Relaxed crystal structures

RbLi2I3 (P-4m2), relaxed in r2SCAN+rVV10:
{"group": "P-4m2", "cell": {"a": 4.427, "c": 10.772}, "sites": [["Rb", "1a", 0, 0, 0], ["Li", "2g", 0, 0.5, 0.3508], ["I", "1d", 0, 0, 0.5], ["I", "2f", 0.5, 0.5, 0.1958]]}

AgCu2I3 (Cmme), relaxed in r2SCAN+rVV10:
{"group": "Cmme", "cell": {"a": 16.865, "b": 6.246, "c": 6.439}, "sites": [["Ag", "4a", 0.25, 0, 0], ["Cu", "8h", 0.0804, 0, 0], ["I", "4g", 0, 0.25, 0.2548], ["I", "8n", 0.3459, 0.25, 0.2759]]}

LiAg2I3 (Cmme), relaxed in r2SCAN+rVV10:
{"group": "Cmme", "cell": {"a": 19.214, "b": 6.35, "c": 6.123}, "sites": [["Li", "4a", 0.25, 0, 0], ["Ag", "8h", 0.0773, 0, 0], ["I", "4g", 0, 0.25, 0.3073], ["I", "8n", 0.33, 0.25, 0.2672]]}

PtI2 (P21/c), no spin, relaxed in r2SCAN+rVV10:
{"group": "P2_1/c", "cell": {"a": 6.662, "b": 8.663, "c": 6.909, "beta": 103.16}, "sites": [["Pt", "4e", 0.2382, 0.1272, 0.9974], ["I", "4e", -0.0156, 0.0834, 0.2283], ["I", "4e", 0.4616, 0.3313, 0.2349]]}

I3Br2Cl (Cmcm), relaxed in r2SCAN+rVV10:
{"group": "Cmcm", "cell": {"a": 6.848, "b": 4.874, "c": 25.567}, "sites": [["I", "4a", 0, 0, 0], ["I", "8f", 0, 0.0022, 0.1689], ["Br", "8f", 0, 0.3367, 0.0851], ["Cl", "4c", 0, 0.6811, 0.25]]}

Be2I3Br (C2), relaxed in r2SCAN+rVV10:
{"group": "C2", "cell": {"a": 12.017, "b": 6.019, "c": 5.886, "beta": 120.83}, "sites": [["Be", "4c", 0.8792, 0.008, 0.6396], ["Br", "2a", 0, 0.2058, 0], ["I", "2b", 0, 0.7817, 0.5], ["I", "4c", 0.7519, 0.2567, 0.2736]]}

Be2I3Cl (C2), relaxed in r2SCAN+rVV10:
{"group": "C2", "cell": {"a": 11.855, "b": 6.111, "c": 5.818, "beta": 121.65}, "sites": [["Be", "4c", 0.8825, 0.014, 0.6511], ["Cl", "2a", 0, 0.1839, 0], ["I", "2b", 0, 0.7905, 0.5], ["I", "4c", 0.757, 0.2662, 0.2808]]}

Zn2I3Br (C2), relaxed in r2SCAN+rVV10:
{"group": "C2", "cell": {"a": 12.916, "b": 6.07, "c": 6.01, "beta": 118.72}, "sites": [["Zn", "4c", 0.8776, 0.008, 0.6346], ["Br", "2a", 0, 0.2393, 0], ["I", "2b", 0, 0.751, 0.5], ["I", "4c", 0.7509, 0.2564, 0.2428]]}

Be2I3Br (P21), relaxed in r2SCAN+rVV10:
{"group": "P2_1", "cell": {"a": 8.36, "b": 6.588, "c": 6.627, "beta": 88.44}, "sites": [["Be", "2a", 0.1321, 0, 0.0634], ["Be", "2a", 0.3713, 0.0004, 0.583], ["I", "2a", 0.1152, 0.3684, 0.0649], ["I", "2a", 0.3838, 0.3686, 0.5647], ["Br", "2a", 0.6486, 0.4, 0.0985], ["I", "2a", 0.8604, 0.38, 0.5907]]}

BeI2 (I-42d), no spin, relaxed in r2SCAN+rVV10:
{"group": "I-42d", "cell": {"a": 6.015, "c": 10.619}, "sites": [["Be", "4a", 0, 0, 0], ["I", "8d", 0.2259, 0.25, 0.125]]}

Be2I3Br (P2221), relaxed in r2SCAN+rVV10:
{"group": "P222_1", "cell": {"a": 6.019, "b": 5.905, "c": 10.309}, "sites": [["Be", "4e", 0.7499, 0.2341, 0.1205], ["Br", "2a", 0.9483, 0, 0], ["I", "2b", 0.5247, 0.5, 0], ["I", "2c", 0, 0.4617, 0.25], ["I", "2d", 0.5, 0.0068, 0.25]]}
